Relaxed structures from a DFT study of Al at the coincidence interface of Rh(111) with N-terminated TiN(111)

They can include metastable forms and reference structures, such as a clean host or a free molecule. Learned potentials proposed many of the starting structures, and made any amorphous part.

A periodic cell (AlN52Rh95Ti39), relaxed in r2SCAN with the first 42 atoms held:
187
Lattice="10.7495 0 0 -5.3747 9.3093 0 -5.3747 3.1031 21.6533" pbc="T T T"
Ti 5.374 3.112 17.783
Ti -2.484 3.81 17.783
Ti 0.38 4.551 17.793
Ti 3.301 5.223 17.793
Ti -4.519 5.936 17.786
Ti -1.626 6.723 17.834
Ti 1.259 7.416 17.793
Ti -6.606 8.067 17.834
Ti -0.823 9.596 17.786
Ti -8.7 10.267 17.783
Ti -5.842 10.967 17.786
Ti -2.952 11.709 17.834
Ti -3.728 8.833 17.927
N 0.761 2.892 18.72
N 3.7 3.566 18.724
N -1.254 5.034 18.724
N 1.647 5.73 18.673
N -6.202 6.382 18.72
N -0.368 7.916 18.72
N 2.494 8.59 18.724
N -3.282 7.118 18.843
N -5.437 9.304 18.843
N -2.466 10.077 18.843
N -4.146 4.289 18.853
N 0.416 10.743 18.853
N -7.455 11.467 18.853
Rh -2.357 3.338 20.601
Rh 0.396 3.372 20.629
Rh 3.08 3.438 20.626
Rh -5.03 3.458 20.601
Rh -1.055 5.634 20.626
Rh -6.436 5.826 20.629
Rh -3.788 5.757 20.551
Rh -2.447 7.959 20.623
Rh 0.23 7.992 20.629
Rh -7.835 8.117 20.626
Rh -5.126 8.16 20.623
Rh -1.035 10.319 20.551
Rh -9.172 10.393 20.601
Rh -6.362 10.422 20.551
Rh -3.612 10.38 20.623
Rh 1.647 5.73 20.652
Rh 2.974 1.826 1.137
Rh 0.29 1.859 1.147
Rh 1.61 4.161 1.133
Rh -2.398 6.532 1.137
Rh 0.307 6.547 1.132
Rh 3.025 6.481 1.133
Rh 5.679 6.488 1.138
Rh -1.026 8.842 1.139
Rh 4.363 8.832 1.139
Rh 5.684 1.847 1.159
Rh 8.369 1.857 1.16
Rh 4.32 4.14 1.155
Rh -1.064 4.209 1.155
Rh 7.016 4.175 1.16
Rh -3.729 8.835 1.159
Rh 1.686 8.839 1.154
Rh -1.04 1.067 3.342
Rh 1.646 1.073 3.333
Rh 4.331 1.078 3.331
Rh 7.023 1.071 3.342
Rh -2.38 3.408 3.343
Rh 0.306 3.407 3.332
Rh 2.984 3.405 3.34
Rh 5.674 3.406 3.345
Rh -3.722 5.736 3.337
Rh -1.036 5.739 3.338
Rh 1.649 5.73 3.326
Rh 4.332 5.733 3.328
Rh 2.995 8.049 3.338
Rh -5.068 8.054 3.33
Rh -2.382 8.058 3.326
Rh 0.305 8.054 3.33
Rh -1.042 2.619 5.527
Rh 1.644 2.621 5.532
Rh 4.337 2.624 5.536
Rh 7.024 2.627 5.537
Rh 0.299 4.943 5.511
Rh -2.384 4.955 5.541
Rh 2.995 4.954 5.524
Rh 5.688 4.955 5.528
Rh -3.72 7.285 5.542
Rh -1.037 7.291 5.535
Rh 1.644 7.285 5.518
Rh 4.34 7.28 5.534
Rh -5.069 9.606 5.544
Rh -2.392 9.613 5.521
Rh 0.298 9.616 5.524
Rh 2.995 9.615 5.532
Rh 0.32 1.824 7.735
Rh 8.364 1.807 7.736
Rh 2.994 1.866 7.72
Rh 5.652 1.881 7.728
Rh -1.012 4.148 7.71
Rh -3.685 4.199 7.741
Rh 1.65 4.186 7.705
Rh 4.349 4.218 7.715
Rh -5.053 6.538 7.734
Rh -2.36 6.5 7.732
Rh 0.301 6.51 7.716
Rh 2.981 6.514 7.707
Rh -3.713 8.833 7.712
Rh 1.61 8.832 7.697
Rh 4.319 8.825 7.732
Rh -1.047 8.83 7.75
Rh -2.33 3.293 9.903
Rh 0.378 3.349 9.893
Rh 3.062 3.468 9.895
Rh 5.75 3.506 9.905
Rh -1.023 5.627 9.884
Rh 1.654 5.729 9.857
Rh 4.347 5.835 9.891
Rh -2.387 8.009 9.913
Al 0.219 7.997 9.919
Rh -5.096 8.128 9.923
Rh 2.864 8.08 9.891
Rh -3.65 10.377 9.921
Rh 1.508 10.376 9.89
Rh -1.047 10.471 9.921
Rh -3.66 5.721 9.969
Rh -6.484 10.337 9.971
N -2.022 2.15 11.68
N -4.177 4.337 11.68
N -3.303 7.168 11.667
N -5.379 9.301 11.664
N -2.493 10.014 11.668
N 0.389 10.676 11.69
N 0.799 2.867 11.792
N 3.662 3.54 11.8
N -1.253 5.077 11.802
N 1.643 5.734 11.844
N 4.545 6.425 11.795
N -0.365 7.9 11.767
N 2.503 8.569 11.809
Ti 7.018 2.623 12.587
Ti 4.122 1.853 12.725
Ti -0.85 3.386 12.684
Ti 2.034 4.042 12.728
Ti 4.916 4.734 12.688
Ti -2.935 5.521 12.731
Ti -0.007 6.234 12.725
Ti 2.908 6.912 12.723
Ti -4.972 7.645 12.73
Ti -2.073 8.346 12.733
Ti -6.995 9.793 12.734
Ti -4.132 10.499 12.735
Ti 0.867 9.072 12.764
N 5.375 3.098 14.023
N -2.496 3.815 14.021
N 2.065 10.276 14.031
N 2.469 2.375 14.066
N 0.399 4.535 14.084
N 3.303 5.247 14.084
N -4.548 5.976 14.054
N -1.666 6.694 14.062
N 1.236 7.402 14.094
N -6.61 8.118 14.067
N -3.724 8.829 14.054
N -0.845 9.548 14.056
N -5.79 10.97 14.053
Ti -4.147 4.281 15.23
Ti 0.421 10.751 15.242
Ti -7.465 11.466 15.229
Ti 0.796 2.848 15.26
Ti 3.716 3.552 15.257
Ti -1.272 5.023 15.259
Ti 1.648 5.731 15.259
Ti -6.183 6.434 15.261
Ti -3.312 7.177 15.287
Ti -0.428 7.901 15.267
Ti 2.5 8.608 15.268
Ti -5.364 9.296 15.286
Ti -2.5 10.023 15.285
N 2.058 4.052 16.434
N -0.012 6.21 16.436
N 2.894 6.923 16.437
N -3.728 2.628 16.462
N -0.846 3.339 16.451
N 4.963 4.766 16.452
N -2.907 5.482 16.464
N -4.96 7.644 16.499
N -2.083 8.359 16.499
N 0.824 9.083 16.455
N -7.038 9.796 16.466
N -4.143 10.493 16.497
N -1.239 11.22 16.467

A periodic cell (AlN52Rh95Ti39), relaxed in r2SCAN with the first 42 atoms held:
187
Lattice="10.7495 0 0 -5.3747 9.3093 0 -5.3747 3.1031 21.6533" pbc="T T T"
Ti 5.374 3.112 17.783
Ti -2.484 3.81 17.783
Ti 0.38 4.551 17.793
Ti 3.301 5.223 17.793
Ti -4.519 5.936 17.786
Ti -1.626 6.723 17.834
Ti 1.259 7.416 17.793
Ti -6.606 8.067 17.834
Ti -0.823 9.596 17.786
Ti -8.7 10.267 17.783
Ti -5.842 10.967 17.786
Ti -2.952 11.709 17.834
Ti -3.728 8.833 17.927
N 0.761 2.892 18.72
N 3.7 3.566 18.724
N -1.254 5.034 18.724
N 1.647 5.73 18.673
N -6.202 6.382 18.72
N -0.368 7.916 18.72
N 2.494 8.59 18.724
N -3.282 7.118 18.843
N -5.437 9.304 18.843
N -2.466 10.077 18.843
N -4.146 4.289 18.853
N 0.416 10.743 18.853
N -7.455 11.467 18.853
Rh -2.357 3.338 20.601
Rh 0.396 3.372 20.629
Rh 3.08 3.438 20.626
Rh -5.03 3.458 20.601
Rh -1.055 5.634 20.626
Rh -6.436 5.826 20.629
Rh -3.788 5.757 20.551
Rh -2.447 7.959 20.623
Rh 0.23 7.992 20.629
Rh -7.835 8.117 20.626
Rh -5.126 8.16 20.623
Rh -1.035 10.319 20.551
Rh -9.172 10.393 20.601
Rh -6.362 10.422 20.551
Rh -3.612 10.38 20.623
Rh 1.647 5.73 20.652
Rh 2.972 1.825 1.139
Rh 0.289 1.858 1.139
Rh 1.609 4.162 1.133
Rh -2.399 6.532 1.139
Rh 0.307 6.546 1.132
Rh 3.022 6.481 1.132
Rh 5.678 6.49 1.139
Rh -1.029 8.841 1.139
Rh 4.363 8.83 1.139
Rh 5.683 1.846 1.16
Rh 8.367 1.857 1.16
Rh 4.32 4.14 1.155
Rh -1.067 4.208 1.155
Rh 7.014 4.175 1.16
Rh -3.729 8.833 1.168
Rh 1.685 8.84 1.155
Rh -1.041 1.069 3.336
Rh 1.644 1.077 3.337
Rh 4.329 1.077 3.335
Rh 7.022 1.07 3.346
Rh -2.381 3.407 3.345
Rh 0.305 3.406 3.326
Rh 2.983 3.404 3.339
Rh 5.672 3.404 3.345
Rh -3.724 5.733 3.335
Rh -1.037 5.735 3.339
Rh 1.646 5.73 3.333
Rh 4.33 5.731 3.326
Rh -5.072 8.055 3.337
Rh -2.382 8.058 3.336
Rh 0.304 8.053 3.325
Rh 2.992 8.05 3.339
Rh -1.045 2.619 5.528
Rh 1.641 2.617 5.524
Rh 4.334 2.626 5.543
Rh 7.02 2.626 5.54
Rh -2.387 4.952 5.543
Rh 0.3 4.951 5.523
Rh 2.992 4.953 5.523
Rh 5.684 4.953 5.528
Rh -3.726 7.282 5.54
Rh -1.046 7.289 5.523
Rh 1.645 7.284 5.523
Rh 4.342 7.282 5.523
Rh -5.073 9.605 5.54
Rh -2.388 9.609 5.54
Rh 0.299 9.615 5.528
Rh 2.988 9.611 5.543
Rh 0.319 1.827 7.725
Rh 8.363 1.808 7.741
Rh 2.983 1.873 7.728
Rh 5.639 1.873 7.741
Rh -1.014 4.147 7.713
Rh -3.692 4.2 7.74
Rh 1.65 4.194 7.714
Rh 4.344 4.22 7.713
Rh -2.364 6.499 7.729
Rh 0.31 6.494 7.713
Rh 2.973 6.504 7.714
Rh 5.69 6.533 7.725
Rh -3.729 8.832 7.716
Rh -1.072 8.83 7.724
Rh 1.604 8.824 7.714
Rh 4.317 8.818 7.73
Rh -2.327 3.297 9.901
Rh 0.367 3.344 9.882
Rh 3.063 3.483 9.883
Rh 5.737 3.506 9.899
Rh -1.008 5.626 9.882
Al 1.646 5.73 9.937
Rh 4.35 5.816 9.883
Rh -2.418 7.996 9.919
Rh 0.217 8.029 9.883
Rh -5.111 8.116 9.919
Rh 2.881 8.082 9.883
Rh -3.662 10.388 9.919
Rh 1.524 10.386 9.903
Rh -3.669 5.707 9.983
Rh -6.465 10.344 9.98
Rh -1.055 10.446 9.978
N -2.021 2.158 11.682
N -4.174 4.342 11.68
N -3.312 7.171 11.665
N -5.378 9.306 11.665
N -2.494 10.027 11.665
N 0.387 10.696 11.683
N 0.801 2.876 11.794
N 3.661 3.55 11.801
N -1.249 5.078 11.801
N 1.647 5.73 11.837
N 4.541 6.427 11.794
N -0.403 7.892 11.794
N 2.528 8.566 11.802
Ti 7.022 2.629 12.6
Ti 4.117 1.867 12.735
Ti -0.846 3.394 12.685
Ti 2.039 4.043 12.734
Ti 4.918 4.742 12.684
Ti -2.935 5.523 12.738
Ti -0.011 6.235 12.734
Ti 2.911 6.916 12.735
Ti -4.972 7.649 12.736
Ti -2.08 8.35 12.736
Ti 0.867 9.06 12.686
Ti -6.993 9.803 12.738
Ti -4.134 10.503 12.734
N 5.375 3.102 14.023
N -2.495 3.817 14.022
N 2.06 10.275 14.023
N 2.469 2.379 14.066
N 0.402 4.536 14.087
N 3.303 5.25 14.087
N -4.55 5.977 14.054
N -1.668 6.694 14.066
N 1.235 7.405 14.087
N -6.611 8.12 14.067
N -3.728 8.834 14.057
N -0.843 9.551 14.054
N -5.791 10.973 14.055
Ti -4.147 4.282 15.232
Ti 0.424 10.747 15.232
Ti -7.461 11.474 15.232
Ti 0.798 2.846 15.264
Ti 3.72 3.553 15.261
Ti -1.275 5.024 15.261
Ti 1.647 5.73 15.261
Ti -6.181 6.437 15.263
Ti -3.308 7.181 15.287
Ti -0.427 7.908 15.263
Ti 2.495 8.615 15.26
Ti -5.37 9.295 15.287
Ti -2.506 10.025 15.287
N 2.058 4.055 16.434
N -0.01 6.212 16.434
N 2.892 6.925 16.434
N -3.728 2.628 16.46
N -0.847 3.34 16.453
N 4.963 4.767 16.453
N -2.907 5.484 16.466
N -4.961 7.645 16.5
N -2.082 8.36 16.499
N 0.823 9.084 16.453
N -7.04 9.797 16.465
N -4.142 10.495 16.499
N -1.239 11.219 16.466

A periodic cell (AlN52Rh95Ti39), relaxed in r2SCAN with the first 42 atoms held:
187
Lattice="10.7495 0 0 -5.3747 9.3093 0 -5.3747 3.1031 21.6533" pbc="T T T"
Ti 5.374 3.112 17.783
Ti -2.484 3.81 17.783
Ti 0.38 4.551 17.793
Ti 3.301 5.223 17.793
Ti -4.519 5.936 17.786
Ti -1.626 6.723 17.834
Ti 1.259 7.416 17.793
Ti -6.606 8.067 17.834
Ti -0.823 9.596 17.786
Ti -8.7 10.267 17.783
Ti -5.842 10.967 17.786
Ti -2.952 11.709 17.834
Ti -3.728 8.833 17.927
N 0.761 2.892 18.72
N 3.7 3.566 18.724
N -1.254 5.034 18.724
N 1.647 5.73 18.673
N -6.202 6.382 18.72
N -0.368 7.916 18.72
N 2.494 8.59 18.724
N -3.282 7.118 18.843
N -5.437 9.304 18.843
N -2.466 10.077 18.843
N -4.146 4.289 18.853
N 0.416 10.743 18.853
N -7.455 11.467 18.853
Rh -2.357 3.338 20.601
Rh 0.396 3.372 20.629
Rh 3.08 3.438 20.626
Rh -5.03 3.458 20.601
Rh -1.055 5.634 20.626
Rh -6.436 5.826 20.629
Rh -3.788 5.757 20.551
Rh -2.447 7.959 20.623
Rh 0.23 7.992 20.629
Rh -7.835 8.117 20.626
Rh -5.126 8.16 20.623
Rh -1.035 10.319 20.551
Rh -9.172 10.393 20.601
Rh -6.362 10.422 20.551
Rh -3.612 10.38 20.623
Rh 1.647 5.73 20.652
Rh 2.974 1.827 1.135
Rh 0.289 1.857 1.142
Rh 1.61 4.163 1.133
Rh -2.401 6.533 1.135
Rh 0.306 6.548 1.13
Rh 3.022 6.482 1.133
Rh 5.677 6.489 1.138
Rh -1.028 8.844 1.143
Rh 4.362 8.829 1.137
Rh 5.682 1.848 1.157
Rh 8.366 1.857 1.163
Rh 4.318 4.141 1.156
Rh -1.066 4.212 1.158
Rh 7.011 4.176 1.159
Rh -3.729 8.833 1.158
Rh 1.685 8.839 1.154
Rh -1.041 1.071 3.334
Rh 1.64 1.079 3.318
Rh 4.328 1.077 3.337
Rh 7.023 1.074 3.335
Rh -2.382 3.408 3.344
Rh 0.305 3.407 3.327
Rh 2.982 3.404 3.343
Rh 5.671 3.406 3.347
Rh -3.723 5.739 3.338
Rh -1.039 5.734 3.328
Rh 1.643 5.734 3.332
Rh 4.33 5.736 3.33
Rh -5.068 8.06 3.331
Rh -2.381 8.063 3.332
Rh 0.3 8.058 3.331
Rh 2.991 8.054 3.344
Rh -1.047 2.623 5.529
Rh 1.64 2.62 5.529
Rh 4.334 2.623 5.54
Rh 7.02 2.626 5.535
Rh -2.387 4.958 5.536
Rh 0.293 4.953 5.518
Rh 2.992 4.954 5.527
Rh 5.688 4.955 5.529
Rh -3.72 7.29 5.544
Rh -1.042 7.293 5.541
Rh 1.641 7.293 5.525
Rh 4.341 7.288 5.536
Rh -5.069 9.613 5.535
Rh -2.379 9.608 5.546
Rh 0.293 9.615 5.54
Rh 2.987 9.62 5.537
Rh 0.319 1.828 7.725
Rh 8.352 1.812 7.734
Rh 2.989 1.872 7.724
Rh 5.644 1.883 7.737
Rh -3.692 4.203 7.735
Rh -1.019 4.157 7.71
Rh 1.651 4.191 7.707
Rh 4.347 4.222 7.713
Rh -5.05 6.539 7.733
Rh -2.363 6.51 7.732
Rh 0.298 6.5 7.703
Rh 2.982 6.519 7.708
Rh -3.71 8.839 7.713
Rh 1.601 8.835 7.712
Rh 4.322 8.829 7.727
Al -1.048 8.857 7.769
Rh -2.342 3.305 9.892
Rh 0.373 3.35 9.887
Rh 3.06 3.476 9.889
Rh 5.731 3.511 9.903
Rh -1.024 5.649 9.888
Rh 1.649 5.734 9.866
Rh 4.346 5.831 9.89
Rh -2.449 8.007 9.916
Rh 0.213 8.024 9.879
Rh -5.109 8.129 9.923
Rh 2.893 8.089 9.889
Rh -3.673 10.381 9.914
Rh -1.078 10.447 9.937
Rh 1.505 10.388 9.905
Rh -3.676 5.716 9.97
Rh -6.478 10.355 9.953
N -2.02 2.155 11.677
N -4.174 4.337 11.687
N -3.315 7.168 11.687
N -5.376 9.299 11.672
N -2.499 10.024 11.663
N 0.392 10.694 11.691
N 0.798 2.869 11.791
N 3.661 3.54 11.8
N -1.258 5.078 11.797
N 1.643 5.731 11.845
N 4.543 6.423 11.799
N -0.418 7.902 11.789
N 2.53 8.572 11.798
Ti 7.023 2.625 12.595
Ti 4.116 1.859 12.73
Ti -0.85 3.393 12.683
Ti 2.032 4.044 12.726
Ti 4.916 4.733 12.687
Ti -2.94 5.522 12.738
Ti -0.014 6.243 12.716
Ti 2.908 6.911 12.726
Ti -4.974 7.645 12.741
Ti -2.087 8.347 12.743
Ti 0.865 9.059 12.683
Ti -6.99 9.803 12.732
Ti -4.133 10.502 12.735
N 5.373 3.099 14.023
N -2.496 3.814 14.023
N 2.061 10.272 14.025
N 2.468 2.375 14.067
N 0.4 4.536 14.084
N 3.302 5.248 14.085
N -4.551 5.974 14.06
N -1.67 6.694 14.069
N 1.233 7.405 14.083
N -6.612 8.119 14.07
N -3.73 8.833 14.063
N -0.845 9.55 14.056
N -5.792 10.973 14.055
Ti -4.147 4.28 15.233
Ti 0.422 10.746 15.232
Ti -7.46 11.472 15.233
Ti 0.798 2.846 15.261
Ti 3.717 3.553 15.258
Ti -1.272 5.025 15.258
Ti 1.645 5.728 15.259
Ti -6.185 6.435 15.263
Ti -3.311 7.179 15.293
Ti -0.424 7.906 15.262
Ti 2.495 8.613 15.26
Ti -5.37 9.297 15.289
Ti -2.505 10.024 15.289
N 2.057 4.054 16.434
N -0.011 6.211 16.434
N 2.891 6.924 16.434
N -3.728 2.627 16.46
N -0.847 3.339 16.453
N 4.962 4.766 16.453
N -2.907 5.483 16.466
N -4.961 7.644 16.5
N -2.082 8.359 16.499
N 0.823 9.084 16.453
N -7.041 9.796 16.465
N -4.143 10.495 16.499
N -1.239 11.219 16.465

A periodic cell (N52Rh96Ti39), relaxed in r2SCAN with the first 42 atoms held:
187
Lattice="10.7495 0 0 -5.3747 9.3093 0 -5.3747 3.1031 21.6533" pbc="T T T"
Ti 5.374 3.112 17.783
Ti -2.484 3.81 17.783
Ti 0.38 4.551 17.793
Ti 3.301 5.223 17.793
Ti -4.519 5.936 17.786
Ti -1.626 6.723 17.834
Ti 1.259 7.416 17.793
Ti -6.606 8.067 17.834
Ti -0.823 9.596 17.786
Ti -8.7 10.267 17.783
Ti -5.842 10.967 17.786
Ti -2.952 11.709 17.834
Ti -3.728 8.833 17.927
N 0.761 2.892 18.72
N 3.7 3.566 18.724
N -1.254 5.034 18.724
N 1.647 5.73 18.673
N -6.202 6.382 18.72
N -0.368 7.916 18.72
N 2.494 8.59 18.724
N -3.282 7.118 18.843
N -5.437 9.304 18.843
N -2.466 10.077 18.843
N -4.146 4.289 18.853
N 0.416 10.743 18.853
N -7.455 11.467 18.853
Rh -2.357 3.338 20.601
Rh 0.396 3.372 20.629
Rh 3.08 3.438 20.626
Rh -5.03 3.458 20.601
Rh -1.055 5.634 20.626
Rh -6.436 5.826 20.629
Rh -3.788 5.757 20.551
Rh -2.447 7.959 20.623
Rh 0.23 7.992 20.629
Rh -7.835 8.117 20.626
Rh -5.126 8.16 20.623
Rh -1.035 10.319 20.551
Rh -9.172 10.393 20.601
Rh -6.362 10.422 20.551
Rh -3.612 10.38 20.623
Rh 1.647 5.73 20.652
Rh 2.973 1.827 1.138
Rh 0.287 1.859 1.139
Rh 1.609 4.162 1.134
Rh -2.399 6.532 1.138
Rh 0.306 6.547 1.133
Rh 3.022 6.482 1.133
Rh 5.677 6.489 1.138
Rh -1.028 8.843 1.139
Rh 4.362 8.831 1.138
Rh 5.684 1.847 1.159
Rh 8.367 1.858 1.16
Rh 4.319 4.141 1.156
Rh -1.066 4.209 1.155
Rh 7.014 4.175 1.16
Rh -3.73 8.834 1.159
Rh 1.685 8.839 1.155
Rh -1.04 1.07 3.336
Rh 1.644 1.075 3.329
Rh 4.327 1.078 3.336
Rh 7.021 1.071 3.344
Rh -2.381 3.408 3.344
Rh 0.306 3.406 3.329
Rh 2.981 3.405 3.341
Rh 5.672 3.406 3.344
Rh -3.724 5.736 3.336
Rh -1.037 5.738 3.341
Rh 1.646 5.732 3.331
Rh 4.33 5.734 3.328
Rh -5.071 8.057 3.329
Rh -2.385 8.061 3.329
Rh 0.302 8.054 3.328
Rh 2.993 8.051 3.341
Rh -1.047 2.621 5.526
Rh 1.641 2.623 5.531
Rh 4.335 2.626 5.538
Rh 7.02 2.627 5.536
Rh -2.39 4.953 5.538
Rh 0.297 4.951 5.523
Rh 2.994 4.954 5.523
Rh 5.684 4.954 5.525
Rh -3.728 7.284 5.537
Rh -1.044 7.288 5.531
Rh 1.644 7.288 5.523
Rh 4.338 7.281 5.531
Rh -5.074 9.607 5.537
Rh -2.388 9.611 5.537
Rh 0.298 9.617 5.526
Rh 2.988 9.614 5.539
Rh 0.315 1.827 7.729
Rh 8.359 1.812 7.734
Rh 2.988 1.87 7.728
Rh 5.643 1.877 7.734
Rh -1.019 4.149 7.711
Rh -3.693 4.197 7.733
Rh 1.651 4.184 7.707
Rh 4.347 4.219 7.711
Rh -2.372 6.5 7.728
Rh 0.299 6.501 7.707
Rh 2.982 6.513 7.707
Rh 5.692 6.533 7.729
Rh -3.729 8.834 7.707
Rh -1.071 8.836 7.728
Rh 1.605 8.829 7.712
Rh 4.318 8.826 7.727
Rh -2.333 3.301 9.898
Rh 0.377 3.344 9.894
Rh 3.061 3.47 9.889
Rh 5.737 3.504 9.896
Rh -1.022 5.635 9.89
Rh 1.645 5.731 9.868
Rh 4.346 5.83 9.895
Rh -2.431 8.002 9.92
Rh 0.209 8.022 9.895
Rh -5.104 8.128 9.92
Rh 2.894 8.09 9.891
Rh -3.659 10.378 9.92
Rh 1.526 10.392 9.9
Rh -3.671 5.703 9.968
Rh -6.472 10.351 9.965
Rh -1.05 10.45 9.963
N -2.02 2.157 11.681
N -4.175 4.342 11.68
N -3.31 7.174 11.67
N -5.376 9.302 11.671
N -2.498 10.027 11.67
N 0.387 10.694 11.682
N 0.797 2.87 11.797
N 3.662 3.545 11.8
N -1.254 5.079 11.801
N 1.647 5.731 11.847
N 4.547 6.426 11.798
N -0.405 7.897 11.798
N 2.532 8.569 11.802
Ti 7.022 2.628 12.596
Ti 4.116 1.864 12.734
Ti -0.851 3.395 12.688
Ti 2.034 4.044 12.726
Ti 4.918 4.737 12.687
Ti -2.936 5.525 12.736
Ti -0.008 6.239 12.727
Ti 2.912 6.911 12.728
Ti -4.972 7.65 12.738
Ti -2.082 8.349 12.738
Ti 0.87 9.063 12.689
Ti -6.99 9.803 12.735
Ti -4.133 10.502 12.737
N 5.375 3.101 14.023
N -2.495 3.817 14.022
N 2.061 10.275 14.023
N 2.47 2.377 14.068
N 0.401 4.536 14.086
N 3.304 5.249 14.086
N -4.549 5.977 14.056
N -1.67 6.694 14.068
N 1.235 7.406 14.087
N -6.609 8.12 14.069
N -3.728 8.833 14.062
N -0.843 9.551 14.056
N -5.791 10.973 14.057
Ti -4.146 4.282 15.232
Ti 0.423 10.747 15.232
Ti -7.461 11.473 15.232
Ti 0.798 2.848 15.263
Ti 3.718 3.554 15.259
Ti -1.273 5.025 15.259
Ti 1.647 5.73 15.26
Ti -6.183 6.436 15.262
Ti -3.31 7.179 15.29
Ti -0.425 7.907 15.262
Ti 2.495 8.613 15.259
Ti -5.369 9.298 15.29
Ti -2.504 10.023 15.29
N 2.058 4.055 16.435
N -0.011 6.212 16.435
N 2.892 6.925 16.435
N -3.728 2.627 16.46
N -0.847 3.34 16.453
N 4.963 4.767 16.453
N -2.907 5.484 16.466
N -4.961 7.644 16.5
N -2.082 8.36 16.499
N 0.823 9.084 16.453
N -7.04 9.797 16.465
N -4.142 10.495 16.499
N -1.238 11.22 16.466
